Relaxed structures from a DFT study of an adatom of Pd on free-standing monolayer 1T-PtSe2

They can include metastable forms and reference structures, such as a clean host or a free molecule. Learned potentials proposed many of the starting structures, and made any amorphous part.

A slab (PdPt25Se50, charge +1, net moment 1 μB), relaxed in HSE06:
76
Lattice="18.4601 0 0 -9.23 15.9869 0 0 0 19" pbc="T T F"
Se 1.891 1.092 7.34
Se 7.396 4.27 7.349
Se 5.547 1.063 7.379
Se 9.236 1.059 7.37
Se 12.925 1.063 7.375
Se 16.595 1.085 7.359
Se 0.001 4.253 7.421
Se 3.694 4.272 7.379
Se 11.094 4.271 7.358
Se 14.801 4.258 7.412
Se -1.833 7.461 7.415
Se 1.839 7.458 7.405
Se 5.535 7.469 7.37
Se 9.246 7.473 7.358
Se 12.942 7.472 7.387
Se -3.685 10.67 7.415
Se -0.002 10.657 7.41
Se 3.686 10.657 7.39
Se 7.383 10.662 7.375
Se 11.088 10.689 7.412
Se -1.852 13.85 7.405
Se 9.237 13.829 7.359
Se -5.547 13.861 7.421
Se 1.843 13.851 7.39
Se 5.538 13.856 7.377
Pt 0.011 0.006 8.595
Pt 3.716 0.034 8.696
Pt 7.394 0.006 8.687
Pt 11.079 0.001 8.682
Pt 14.765 0.004 8.678
Pt 1.887 3.201 8.696
Pt 5.564 3.212 8.662
Pt 9.242 3.203 8.657
Pt 12.922 3.201 8.676
Pt 16.598 3.188 8.724
Pt -3.686 6.395 8.704
Pt 0.006 6.39 8.721
Pt 3.702 6.4 8.687
Pt 7.395 6.402 8.657
Pt 11.084 6.4 8.669
Pt -5.535 9.597 8.704
Pt -1.843 9.594 8.716
Pt 1.848 9.592 8.704
Pt 5.54 9.594 8.682
Pt 9.233 9.591 8.676
Pt -3.694 12.797 8.721
Pt 0.001 12.791 8.704
Pt 3.693 12.79 8.688
Pt 7.386 12.785 8.678
Pt 11.06 12.78 8.724
Se 0.065 2.091 9.993
Se 11.078 2.143 9.97
Se 14.749 2.122 10
Se 3.734 2.156 9.989
Se 7.403 2.151 9.97
Se -1.848 5.322 10.024
Se 1.87 5.328 10.01
Se 5.564 5.336 9.97
Se 9.238 5.333 9.96
Se 12.913 5.328 9.989
Se -3.699 8.522 10.005
Se 0.006 8.525 10.016
Se 3.705 8.526 9.993
Se 7.395 8.523 9.97
Se 11.071 8.519 9.989
Se -5.545 11.725 10.025
Se -1.844 11.729 10.016
Se 1.854 11.728 10.001
Se 5.544 11.726 9.987
Se 9.212 11.711 10
Se -3.681 14.943 10.01
Se 0.006 14.933 9.994
Se 3.698 14.925 9.987
Se 7.417 14.94 9.957
Se -7.386 14.998 9.993
Pd 0.584 0.337 11.66

A slab (PdPt25Se50), relaxed in HSE06:
76
Lattice="18.4601 0 0 -9.23 15.9869 0 0 0 19" pbc="T T F"
Se 1.888 1.09 7.454
Se 5.557 1.074 7.506
Se 9.237 1.068 7.515
Se 12.917 1.073 7.508
Se 16.583 1.091 7.456
Se 0.006 4.263 7.51
Se 3.709 4.276 7.506
Se 7.393 4.269 7.509
Se 11.08 4.268 7.509
Se 14.763 4.276 7.506
Se -1.839 7.464 7.516
Se 1.853 7.464 7.516
Se 5.544 7.466 7.515
Se 9.237 7.462 7.509
Se 12.93 7.465 7.514
Se 11.085 10.647 7.506
Se -3.685 10.662 7.516
Se 0.008 10.662 7.516
Se 3.7 10.663 7.517
Se 7.388 10.65 7.508
Se 9.237 13.816 7.456
Se -5.535 13.861 7.51
Se -1.839 13.86 7.516
Se 1.854 13.86 7.517
Se 5.549 13.862 7.513
Pt 0.006 0.004 8.683
Pt 3.702 0.014 8.8
Pt 7.392 0.005 8.816
Pt 11.082 0.005 8.818
Pt 14.772 0.014 8.804
Pt 1.863 3.199 8.8
Pt 5.55 3.204 8.809
Pt 9.237 3.202 8.813
Pt 12.923 3.204 8.81
Pt 16.61 3.2 8.801
Pt -3.687 6.4 8.817
Pt 0.007 6.395 8.816
Pt 3.7 6.399 8.816
Pt 7.391 6.398 8.813
Pt 11.082 6.398 8.813
Pt -5.531 9.594 8.816
Pt -1.839 9.596 8.818
Pt 1.853 9.596 8.818
Pt 5.545 9.595 8.818
Pt 9.237 9.59 8.81
Pt -3.688 12.795 8.816
Pt 0.007 12.794 8.818
Pt 3.703 12.796 8.817
Pt 7.398 12.786 8.804
Pt 11.076 12.785 8.801
Se 0.006 2.103 10.09
Se 3.7 2.136 10.106
Se 7.392 2.137 10.117
Se 11.082 2.138 10.118
Se 14.773 2.138 10.108
Se -1.839 5.325 10.115
Se 1.853 5.325 10.115
Se 5.547 5.333 10.117
Se 9.237 5.333 10.116
Se 12.927 5.333 10.117
Se -3.684 8.531 10.122
Se 0.007 8.528 10.119
Se 3.698 8.53 10.122
Se 7.392 8.528 10.118
Se 11.082 8.528 10.117
Se -5.538 11.731 10.115
Se -1.841 11.729 10.119
Se 1.855 11.729 10.12
Se 5.552 11.731 10.117
Se 9.238 11.725 10.108
Se -7.405 14.941 10.09
Se -3.692 14.929 10.115
Se 0.007 14.924 10.122
Se 3.705 14.929 10.117
Se 7.424 14.944 10.09
Pd 0.02 0.012 11.546

A slab (PdPt25Se50, charge +1, net moment 1 μB), relaxed in HSE06:
76
Lattice="18.4601 0 0 -9.23 15.9869 0 0 0 19" pbc="T T F"
Se 1.877 1.083 7.338
Se 7.382 4.262 7.345
Se 5.532 1.054 7.376
Se 9.221 1.051 7.366
Se 12.911 1.055 7.372
Se 16.581 1.076 7.356
Se -0.014 4.245 7.418
Se 14.787 4.25 7.409
Se 3.679 4.264 7.376
Se 11.08 4.262 7.354
Se 1.824 7.45 7.402
Se -1.847 7.452 7.411
Se 5.521 7.46 7.366
Se 9.231 7.464 7.354
Se 12.928 7.464 7.384
Se -0.017 10.648 7.407
Se 3.672 10.649 7.386
Se -3.7 10.661 7.411
Se 7.369 10.654 7.372
Se 11.074 10.681 7.409
Se -1.866 13.841 7.402
Se 1.828 13.842 7.386
Se 5.524 13.847 7.373
Se 9.223 13.821 7.356
Se -5.561 13.853 7.418
Pt 9.227 15.985 8.594
Pt 3.701 0.025 8.693
Pt 1.873 3.193 8.693
Pt 5.55 3.204 8.659
Pt 9.227 3.195 8.653
Pt 12.908 3.193 8.673
Pt 16.583 3.179 8.721
Pt -0.009 6.381 8.718
Pt 3.688 6.392 8.684
Pt 7.381 6.394 8.653
Pt 11.07 6.391 8.666
Pt 14.76 6.387 8.701
Pt -1.857 9.586 8.713
Pt 1.833 9.584 8.701
Pt 5.526 9.586 8.678
Pt 9.219 9.582 8.673
Pt 12.911 9.589 8.701
Pt -3.708 12.788 8.718
Pt -0.013 12.783 8.701
Pt 3.679 12.782 8.684
Pt 7.371 12.777 8.674
Pt 11.045 12.772 8.721
Pt -1.851 15.985 8.684
Pt 1.834 15.98 8.678
Pt 5.521 15.982 8.674
Se 0.052 2.083 9.991
Se 3.719 2.147 9.986
Se 7.389 2.143 9.966
Se 11.064 2.134 9.966
Se 14.734 2.114 9.997
Se -1.863 5.314 10.021
Se 1.856 5.319 10.006
Se 5.55 5.327 9.966
Se 9.223 5.325 9.956
Se 12.898 5.32 9.986
Se -3.714 8.514 10.002
Se -0.009 8.517 10.013
Se 3.691 8.518 9.99
Se 7.38 8.514 9.966
Se 11.056 8.51 9.986
Se -5.559 11.717 10.021
Se -1.858 11.721 10.013
Se 1.839 11.72 9.997
Se 5.53 11.718 9.983
Se 9.198 11.703 9.997
Se -3.695 14.934 10.007
Se -0.008 14.925 9.99
Se 3.683 14.917 9.983
Se 7.402 14.931 9.954
Se -7.4 14.99 9.991
Pd 0.592 0.341 11.662

A slab (PdPt25Se50, charge -1, net moment 1 μB), relaxed in HSE06:
76
Lattice="18.4601 0 0 -9.23 15.9869 0 0 0 19" pbc="T T F"
Se 16.414 1.182 7.52
Se 9.212 1.088 7.718
Se 12.862 1.088 7.663
Se 0.022 4.243 7.73
Se 11.027 4.292 7.713
Se 14.719 4.304 7.664
Se -1.847 7.46 7.719
Se 1.86 7.45 7.744
Se 12.893 7.466 7.719
Se 0.009 10.653 7.734
Se 3.708 10.652 7.744
Se 5.567 13.847 7.73
Se 1.846 13.856 7.719
Se 5.515 1.068 7.798
Se 3.694 4.245 7.794
Se 7.354 4.272 7.775
Se 5.537 7.461 7.777
Se 9.208 7.483 7.775
Se -3.691 10.666 7.774
Se 7.401 10.666 7.795
Se 11.063 10.678 7.799
Se -1.852 13.85 7.773
Se 1.901 1.001 7.852
Se -5.524 13.847 7.88
Se 9.314 13.841 7.853
Pt 18.344 0.068 8.91
Pt 11.062 0.009 9.008
Pt 14.73 0.03 8.963
Pt 9.214 3.206 9.044
Pt 12.893 3.214 8.977
Pt 16.57 3.216 8.963
Pt -0.001 6.383 9.025
Pt 11.061 6.405 9.045
Pt 14.754 6.403 9.009
Pt -1.833 9.582 9.042
Pt 1.854 9.587 9.04
Pt 0.015 12.784 9.042
Pt 3.702 12.797 9.025
Pt 1.843 3.174 9.083
Pt 5.528 3.193 9.102
Pt 3.688 6.389 9.072
Pt 7.374 6.401 9.082
Pt -5.529 9.581 9.063
Pt 5.541 9.599 9.072
Pt 9.229 9.603 9.103
Pt -3.662 12.772 9.12
Pt 7.403 12.805 9.084
Pt -1.832 15.985 9.063
Pt -7.335 12.767 9.198
Pt -5.494 15.956 9.196
Se -0.076 2.116 10.291
Se 11.077 2.136 10.309
Se 14.736 2.15 10.256
Se -1.861 5.325 10.308
Se 12.919 5.327 10.309
Se -3.674 8.512 10.347
Se 0.008 8.512 10.334
Se 1.863 11.724 10.334
Se 0.022 14.913 10.347
Se 3.688 14.937 10.308
Se 7.359 14.996 10.291
Se 3.68 2.135 10.427
Se 7.397 2.124 10.373
Se 1.825 5.331 10.358
Se 5.53 5.335 10.392
Se 9.229 5.33 10.365
Se 3.685 8.53 10.362
Se 7.375 8.531 10.392
Se 11.089 8.519 10.374
Se -5.475 11.655 10.435
Se -1.793 11.694 10.373
Se 5.525 11.741 10.359
Se 9.221 11.733 10.428
Se -3.601 14.902 10.434
Se -6.852 14.615 10.823
Pd -8.815 15.752 11.48

A slab (PdPt25Se50, charge -2), relaxed in HSE06:
76
Lattice="18.4601 0 0 -9.23 15.9869 0 0 0 19" pbc="T T F"
Se 16.256 1.273 7.501
Se 9.212 1.094 7.835
Se 12.841 1.096 7.762
Se 0.019 4.239 7.8
Se 11.021 4.296 7.834
Se 14.702 4.319 7.762
Se 1.865 7.448 7.829
Se -1.855 7.463 7.823
Se 12.89 7.463 7.835
Se 3.713 10.649 7.829
Se 0.009 10.653 7.832
Se 1.84 13.863 7.823
Se 5.569 13.851 7.8
Se 1.941 0.999 7.89
Se 5.526 1.062 7.905
Se 3.719 4.252 7.872
Se 7.362 4.27 7.888
Se 5.545 7.457 7.874
Se 9.214 7.477 7.888
Se 7.408 10.641 7.871
Se -3.692 10.664 7.895
Se 11.073 10.671 7.905
Se 9.336 13.807 7.89
Se -1.851 13.853 7.895
Se -5.517 13.843 7.984
Pt 18.369 0.053 8.857
Pt 14.733 0.036 9.03
Pt 16.567 3.21 9.03
Pt 11.054 0.007 9.123
Pt 1.848 3.161 9.134
Pt 12.895 3.214 9.083
Pt 0.001 6.375 9.107
Pt 14.751 6.411 9.123
Pt 1.859 9.585 9.129
Pt 3.71 12.8 9.107
Pt 7.417 12.807 9.134
Pt 5.529 3.189 9.205
Pt 9.213 3.204 9.166
Pt 3.69 6.386 9.161
Pt 7.376 6.4 9.191
Pt 11.062 6.406 9.166
Pt -5.525 9.582 9.186
Pt -1.829 9.58 9.15
Pt 5.545 9.599 9.161
Pt 9.233 9.605 9.204
Pt -3.662 12.773 9.237
Pt 0.019 12.781 9.15
Pt -1.83 15.981 9.186
Pt -7.332 12.775 9.294
Pt -5.499 15.95 9.294
Se -0.072 2.064 10.306
Se 14.749 2.143 10.332
Se 7.407 15.019 10.305
Se 11.08 2.13 10.422
Se -1.846 5.315 10.402
Se 1.823 5.315 10.431
Se 12.926 5.327 10.422
Se 0.019 8.503 10.426
Se 1.876 11.72 10.426
Se 5.539 11.752 10.431
Se 3.705 14.929 10.402
Se 3.664 2.132 10.506
Se 7.392 2.121 10.492
Se 5.524 5.334 10.492
Se 9.226 5.332 10.485
Se -3.661 8.526 10.477
Se 3.687 8.53 10.454
Se 7.373 8.537 10.492
Se 11.09 8.526 10.492
Se -1.787 11.69 10.486
Se 9.216 11.748 10.506
Se 0.016 14.895 10.477
Se -5.481 11.678 10.555
Se -3.623 14.896 10.555
Se -6.848 14.612 10.941
Pd -8.883 15.786 11.499

A slab (PdPt25Se50, charge +2, net moment 2 μB), relaxed in rev-vdW-DF2:
76
Lattice="18.5935 0 0 -9.2967 16.1024 0 0 0 19" pbc="T T F"
Se 1.903 1.098 7.445
Se 16.691 1.099 7.445
Se 9.297 13.906 7.445
Se 9.297 1.048 7.494
Se 5.58 1.062 7.506
Se 13.014 1.063 7.505
Se -0.001 4.273 7.537
Se 3.709 4.301 7.505
Se 7.435 4.293 7.452
Se 11.158 4.293 7.451
Se 14.883 4.301 7.505
Se -1.845 7.513 7.538
Se 1.845 7.514 7.538
Se 5.555 7.528 7.494
Se 9.297 7.517 7.452
Se 13.038 7.528 7.495
Se -3.712 10.748 7.538
Se 0 10.735 7.545
Se 3.713 10.749 7.539
Se 7.427 10.739 7.505
Se 11.167 10.74 7.506
Se -1.867 13.944 7.538
Se 1.869 13.944 7.539
Se -5.596 13.966 7.537
Se 5.596 13.967 7.537
Pt 0 0 8.667
Pt 3.722 0.033 8.844
Pt 7.435 0 8.843
Pt 11.159 0 8.843
Pt 14.872 0.034 8.844
Pt 1.889 3.207 8.844
Pt 5.594 3.23 8.803
Pt 9.296 3.218 8.783
Pt 12.998 3.231 8.803
Pt 16.703 3.207 8.844
Pt -3.718 6.44 8.843
Pt 3.717 6.439 8.843
Pt 7.435 6.442 8.783
Pt 11.157 6.442 8.783
Pt 9.297 9.642 8.803
Pt -5.579 9.664 8.843
Pt 5.579 9.664 8.844
Pt 7.465 12.863 8.844
Pt 11.129 12.863 8.844
Pt 0 6.424 8.872
Pt -1.858 9.662 8.867
Pt 1.859 9.662 8.867
Pt -3.733 12.89 8.872
Pt 0 12.881 8.867
Pt 3.734 12.891 8.873
Se 7.448 2.168 10.137
Se 11.145 2.168 10.137
Se 5.601 5.367 10.137
Se 9.296 5.368 10.101
Se 12.992 5.367 10.137
Se 7.45 8.569 10.137
Se 11.144 8.569 10.137
Se -0.001 2.11 10.172
Se 3.753 2.167 10.168
Se 14.839 2.168 10.169
Se -1.871 5.349 10.189
Se 1.871 5.349 10.189
Se -3.73 8.582 10.176
Se 0.001 8.578 10.192
Se 3.73 8.581 10.176
Se -5.6 11.808 10.189
Se -1.867 11.813 10.192
Se 1.868 11.814 10.193
Se 5.601 11.808 10.19
Se 9.297 11.768 10.169
Se -7.471 15.049 10.172
Se -3.729 15.049 10.189
Se 0 15.043 10.176
Se 3.729 15.049 10.189
Se 7.471 15.049 10.171
Pd -0.002 0.002 11.555

A slab (PdPt25Se50, charge +1, net moment 1 μB), relaxed in r2SCAN+rVV10:
76
Lattice="18.4222 0 0 -9.2111 15.9541 0 0 0 19" pbc="T T F"
Se 1.888 1.09 7.447
Se 16.556 1.073 7.449
Se 9.207 13.801 7.448
Se 5.534 1.064 7.487
Se 9.216 1.057 7.478
Se 12.895 1.058 7.48
Se 0.008 4.237 7.515
Se 3.688 4.261 7.487
Se 7.38 4.261 7.459
Se 11.069 4.26 7.464
Se 14.758 4.252 7.499
Se -1.83 7.442 7.51
Se 1.836 7.441 7.506
Se 5.523 7.452 7.478
Se 9.224 7.455 7.464
Se 12.914 7.456 7.488
Se -3.681 10.649 7.51
Se -0.003 10.635 7.509
Se 3.678 10.636 7.496
Se 7.364 10.638 7.48
Se 11.062 10.655 7.499
Se -5.538 13.843 7.515
Se -1.849 13.824 7.506
Se 1.839 13.821 7.496
Se 5.527 13.827 7.487
Pt 0.013 0.007 8.694
Pt 3.703 0.033 8.828
Pt 7.375 0.007 8.815
Pt 11.054 0 8.811
Pt 14.734 0.007 8.804
Pt 1.88 3.19 8.828
Pt 5.55 3.204 8.794
Pt 9.222 3.196 8.788
Pt 12.896 3.193 8.799
Pt 16.568 3.17 8.825
Pt -3.678 6.378 8.823
Pt 0.005 6.371 8.838
Pt 3.693 6.384 8.815
Pt 7.379 6.388 8.788
Pt 11.062 6.387 8.794
Pt -5.527 9.58 8.823
Pt -1.842 9.573 8.833
Pt 1.842 9.571 8.828
Pt 5.527 9.573 8.81
Pt 9.213 9.571 8.799
Pt -3.691 12.773 8.838
Pt -0.002 12.764 8.828
Pt 3.685 12.763 8.818
Pt 7.373 12.756 8.804
Pt 11.029 12.763 8.825
Se 7.386 2.144 10.123
Se 11.056 2.137 10.122
Se 14.726 2.121 10.142
Se 3.724 2.15 10.149
Se 5.55 5.324 10.123
Se 9.219 5.323 10.111
Se 12.889 5.315 10.133
Se -3.692 8.505 10.146
Se 3.694 8.508 10.142
Se 7.379 8.506 10.122
Se 11.048 8.505 10.133
Se 1.846 11.702 10.148
Se 5.534 11.702 10.138
Se 9.199 11.692 10.142
Se 0.004 14.9 10.142
Se 3.69 14.896 10.138
Se 7.406 14.912 10.124
Se 0.04 2.124 10.166
Se -1.843 5.3 10.158
Se 1.861 5.317 10.158
Se 0.001 8.503 10.156
Se -5.543 11.708 10.158
Se -1.847 11.703 10.156
Se -7.351 14.926 10.167
Se -3.676 14.908 10.158
Pd 0.144 0.082 11.553

A slab (PdPt25Se50, charge +1, net moment 1 μB), relaxed in rev-vdW-DF2:
76
Lattice="18.5935 0 0 -9.2967 16.1024 0 0 0 19" pbc="T T F"
Se 1.91 1.103 7.446
Se 16.699 1.085 7.45
Se 9.289 13.918 7.449
Se 5.586 1.074 7.499
Se 9.298 1.064 7.494
Se 13.006 1.067 7.493
Se 0.004 4.273 7.527
Se 3.724 4.302 7.498
Se 7.449 4.3 7.471
Se 11.168 4.298 7.477
Se 14.887 4.293 7.512
Se -1.851 7.509 7.526
Se 1.849 7.507 7.522
Se 5.571 7.52 7.494
Se 9.307 7.521 7.477
Se 13.032 7.524 7.504
Se -3.72 10.746 7.527
Se -0.007 10.731 7.524
Se 3.708 10.732 7.512
Se 7.427 10.729 7.492
Se 11.161 10.746 7.512
Se 1.851 13.947 7.512
Se -5.596 13.97 7.528
Se -1.872 13.95 7.522
Se 5.575 13.953 7.5
Pt 0.014 0.006 8.682
Pt 3.733 0.034 8.839
Pt 7.439 0.005 8.832
Pt 14.868 0.006 8.815
Pt 1.896 3.217 8.838
Pt 5.601 3.234 8.806
Pt 9.306 3.223 8.803
Pt 13.012 3.22 8.814
Pt 16.719 3.196 8.836
Pt -3.715 6.434 8.841
Pt 3.724 6.44 8.831
Pt 7.445 6.446 8.802
Pt 11.163 6.444 8.81
Pt -5.582 9.668 8.841
Pt 1.854 9.657 8.845
Pt 5.574 9.659 8.827
Pt 9.294 9.657 8.814
Pt -0.007 12.88 8.845
Pt 3.716 12.88 8.834
Pt 7.439 12.871 8.815
Pt 11.126 12.88 8.837
Pt 1.856 16.1 8.828
Pt 0.001 6.426 8.855
Pt -1.863 9.66 8.85
Pt -3.732 12.891 8.856
Se 7.451 2.163 10.139
Se 11.155 2.154 10.14
Se 5.599 5.371 10.139
Se 9.303 5.37 10.126
Se 7.443 8.583 10.139
Se 7.484 15.053 10.129
Se 0.037 2.128 10.168
Se 14.861 2.137 10.155
Se 3.758 2.17 10.161
Se -1.862 5.343 10.175
Se 1.874 5.361 10.175
Se 13.006 5.362 10.151
Se -3.729 8.582 10.166
Se -0.003 8.579 10.173
Se 3.724 8.584 10.161
Se 11.146 8.582 10.151
Se -5.601 11.818 10.177
Se -1.869 11.81 10.174
Se 1.86 11.809 10.166
Se 5.584 11.81 10.154
Se 9.281 11.799 10.155
Se -3.717 15.046 10.176
Se -0.001 15.035 10.161
Se 3.724 15.033 10.154
Se -7.433 15.067 10.171
Pd 0.109 0.057 11.554

A slab (PdPt25Se50), relaxed in rev-vdW-DF2:
76
Lattice="18.5935 0 0 -9.2967 16.1024 0 0 0 19" pbc="T T F"
Se 1.903 1.098 7.452
Se 5.594 1.078 7.508
Se 9.297 1.071 7.518
Se 13 1.078 7.509
Se 16.691 1.098 7.454
Se 0 4.288 7.515
Se 3.732 4.305 7.507
Se 7.442 4.296 7.509
Se 11.153 4.296 7.509
Se 14.862 4.305 7.508
Se -1.858 7.514 7.52
Se 1.859 7.514 7.52
Se 5.577 7.516 7.517
Se 9.297 7.511 7.509
Se 13.017 7.516 7.517
Se -3.719 10.736 7.521
Se 0 10.735 7.52
Se 3.719 10.736 7.52
Se 7.434 10.719 7.509
Se 11.16 10.719 7.51
Se 9.297 13.905 7.454
Se -5.584 13.958 7.517
Se -1.86 13.955 7.521
Se 1.861 13.955 7.521
Se 5.584 13.959 7.517
Pt 0 0 8.686
Pt 3.725 0.013 8.828
Pt 7.44 0.001 8.843
Pt 11.154 0.001 8.844
Pt 14.869 0.012 8.829
Pt 1.874 3.219 8.827
Pt 5.586 3.225 8.833
Pt 9.297 3.221 8.838
Pt 13.009 3.224 8.834
Pt 16.721 3.219 8.827
Pt -3.721 6.442 8.843
Pt 0 6.436 8.844
Pt 3.721 6.442 8.842
Pt 7.439 6.44 8.837
Pt 11.156 6.44 8.838
Pt -5.578 9.659 8.844
Pt -1.859 9.661 8.846
Pt 1.86 9.661 8.845
Pt 5.578 9.659 8.843
Pt 9.297 9.653 8.834
Pt -3.722 12.884 8.845
Pt 0 12.882 8.846
Pt 3.723 12.884 8.844
Pt 7.446 12.87 8.828
Pt 11.148 12.871 8.83
Se 0.001 2.111 10.137
Se -7.469 15.048 10.139
Se 7.47 15.047 10.138
Se 7.439 2.15 10.166
Se 11.155 2.15 10.166
Se 14.872 2.15 10.157
Se 3.724 2.15 10.156
Se -1.86 5.359 10.166
Se 1.861 5.359 10.166
Se 5.582 5.367 10.165
Se 9.297 5.367 10.162
Se 13.013 5.367 10.166
Se -3.717 8.588 10.173
Se 0 8.585 10.169
Se 3.718 8.588 10.172
Se 7.439 8.585 10.166
Se 11.154 8.585 10.166
Se -5.585 11.811 10.168
Se -1.861 11.809 10.17
Se 1.862 11.809 10.17
Se 5.586 11.811 10.167
Se 9.297 11.803 10.158
Se -3.725 15.034 10.167
Se 0 15.028 10.173
Se 3.725 15.033 10.167
Pd 0 0.002 11.548

A slab (PdPt25Se50, charge -1, net moment 1 μB), relaxed in rev-vdW-DF2:
76
Lattice="18.5935 0 0 -9.2967 16.1024 0 0 0 19" pbc="T T F"
Se 1.853 1.076 7.439
Se 5.574 1.072 7.422
Se 9.301 1.072 7.422
Se 13.022 1.076 7.439
Se 16.734 1.073 7.443
Se 0 4.286 7.439
Se 3.783 4.331 7.369
Se 7.438 4.294 7.408
Se 11.092 4.331 7.37
Se 14.875 4.286 7.439
Se -1.859 7.512 7.425
Se 1.856 7.511 7.422
Se 5.578 7.515 7.408
Se 9.297 7.515 7.409
Se 13.019 7.511 7.422
Se -3.718 10.735 7.421
Se -0.001 10.735 7.42
Se 3.72 10.739 7.422
Se 7.437 10.661 7.369
Se 11.155 10.739 7.422
Se -5.58 13.956 7.426
Se -1.859 13.954 7.42
Se 1.861 13.956 7.425
Se 5.584 13.959 7.439
Se 9.291 13.959 7.439
Pt 7.437 0.001 8.744
Pt 1.871 3.227 8.747
Pt 5.578 3.223 8.737
Pt 9.297 3.223 8.737
Pt 13.004 3.227 8.748
Pt 3.721 6.44 8.737
Pt 7.437 6.441 8.73
Pt 11.154 6.44 8.737
Pt -5.579 9.661 8.744
Pt -1.859 9.66 8.748
Pt 1.86 9.661 8.744
Pt 5.58 9.66 8.737
Pt 9.295 9.66 8.737
Pt -3.719 12.882 8.748
Pt 0.001 12.882 8.748
Pt 7.437 12.868 8.747
Pt 0 0 8.768
Pt 3.718 0.001 8.753
Pt 11.157 0.001 8.754
Pt 14.875 0 8.768
Pt -1.859 3.22 8.768
Pt 0.001 6.439 8.753
Pt 14.874 6.439 8.754
Pt 3.721 12.882 8.754
Pt 11.154 12.882 8.754
Se -0.068 2.107 10.143
Se 7.437 2.144 10.072
Se 14.943 2.108 10.143
Se 3.72 2.155 10.068
Se 11.155 2.155 10.069
Se -1.859 5.371 10.084
Se 1.867 5.364 10.068
Se 5.579 5.368 10.056
Se 9.296 5.368 10.057
Se 13.008 5.364 10.069
Se -3.72 8.59 10.073
Se 0.002 8.59 10.073
Se 3.716 8.589 10.072
Se 7.437 8.587 10.056
Se 11.158 8.589 10.073
Se -5.577 11.806 10.073
Se -1.859 11.808 10.074
Se 1.858 11.806 10.073
Se 5.585 11.804 10.068
Se 9.29 11.804 10.068
Se -7.434 15.027 10.085
Se -3.716 15.029 10.073
Se -0.003 15.029 10.073
Se 3.716 15.027 10.085
Se 7.437 15.106 10.143
Pd 16.735 1.069 11.631

A slab (PdPt25Se50, charge -2), relaxed in r2SCAN+rVV10:
76
Lattice="18.4222 0 0 -9.2111 15.9541 0 0 0 19" pbc="T T F"
Se 3.805 4.324 7.328
Se 10.936 4.323 7.33
Se 7.369 10.499 7.329
Se 5.515 1.06 7.438
Se 9.223 1.06 7.438
Se 7.369 4.252 7.405
Se 1.833 7.437 7.438
Se 5.525 7.447 7.405
Se 9.214 7.447 7.405
Se 12.905 7.437 7.439
Se -3.682 10.638 7.437
Se -0.003 10.638 7.437
Se 3.687 10.648 7.438
Se 11.051 10.649 7.439
Se -1.842 13.824 7.437
Se 1.81 1.06 7.5
Se 12.927 1.06 7.499
Se -0.02 4.229 7.499
Se 14.757 4.23 7.499
Se -1.842 7.441 7.452
Se -5.531 13.829 7.452
Se 1.846 13.829 7.451
Se 5.539 13.857 7.499
Se 9.199 13.856 7.499
Se 16.58 1.064 7.555
Pt 5.525 3.195 8.74
Pt 9.213 3.195 8.74
Pt 3.687 6.379 8.739
Pt 7.369 6.382 8.722
Pt 11.051 6.379 8.74
Pt 5.531 9.572 8.74
Pt 9.207 9.572 8.74
Pt 3.682 0.003 8.783
Pt 7.369 0.003 8.756
Pt 11.056 0.002 8.783
Pt 1.862 3.202 8.765
Pt 12.878 3.201 8.766
Pt 0.001 6.378 8.783
Pt 14.737 6.379 8.783
Pt -1.842 9.572 8.767
Pt 1.844 9.571 8.755
Pt 12.894 9.572 8.756
Pt 7.369 12.742 8.765
Pt -3.685 12.764 8.767
Pt 0.001 12.764 8.766
Pt 3.688 12.765 8.783
Pt 11.05 12.765 8.784
Pt -0.003 0.002 8.867
Pt 14.74 0.002 8.866
Pt -1.843 3.188 8.867
Se 5.529 5.32 10.048
Se 9.209 5.32 10.048
Se 7.369 8.506 10.048
Se 3.69 2.146 10.078
Se 7.369 2.125 10.084
Se 11.048 2.145 10.079
Se -1.842 5.343 10.134
Se 1.861 5.314 10.078
Se 12.878 5.314 10.08
Se -3.689 8.517 10.09
Se 0.005 8.517 10.089
Se 3.683 8.51 10.083
Se 11.055 8.51 10.084
Se -5.522 11.692 10.09
Se -1.842 11.7 10.091
Se 1.838 11.692 10.089
Se 5.539 11.686 10.079
Se 9.198 11.686 10.079
Se -7.347 14.878 10.135
Se -3.675 14.891 10.09
Se -0.009 14.891 10.09
Se 3.663 14.878 10.134
Se -0.059 2.094 10.253
Se 14.795 2.094 10.252
Se 7.368 14.958 10.253
Pd 16.585 1.063 11.672
